Relaxed crystal structures

In2S5 (C2/m), relaxed in r2SCAN+rVV10:
{"group": "C2/m", "cell": {"a": 12.119, "b": 3.707, "c": 8.805, "beta": 123.46}, "sites": [["In", "4i", 0.3924, 0, 0.6213], ["S", "2a", 0, 0, 0], ["S", "4i", 0.173, 0, 0.6025], ["S", "4i", 0.4051, 0, 0.0827]]}

Ga2S5 (C2/m), relaxed in r2SCAN+rVV10:
{"group": "C2/m", "cell": {"a": 11.946, "b": 3.551, "c": 8.638, "beta": 125.63}, "sites": [["Ga", "4i", 0.3805, 0, 0.6081], ["S", "2a", 0, 0, 0], ["S", "4i", 0.1777, 0, 0.5965], ["S", "4i", 0.4198, 0, 0.1086]]}

In2Te5 (C2/m), relaxed in r2SCAN+rVV10:
{"group": "C2/m", "cell": {"a": 13.618, "b": 4.325, "c": 9.983, "beta": 124.38}, "sites": [["In", "4i", 0.3837, 0, 0.6017], ["Te", "2a", 0, 0, 0], ["Te", "4i", 0.1795, 0, 0.6185], ["Te", "4i", 0.3996, 0, 0.1051]]}

Ga2Se5 (C2), relaxed in r2SCAN+rVV10:
{"group": "C2", "cell": {"a": 12.432, "b": 3.832, "c": 9.112, "beta": 125.62}, "sites": [["Ga", "4c", 0.1214, 0, 0.3994], ["Se", "2a", 0, 0.5782, 0], ["Se", "4c", 0.0854, 0.9842, 0.8823], ["Se", "4c", 0.1802, 0.4974, 0.6035]]}
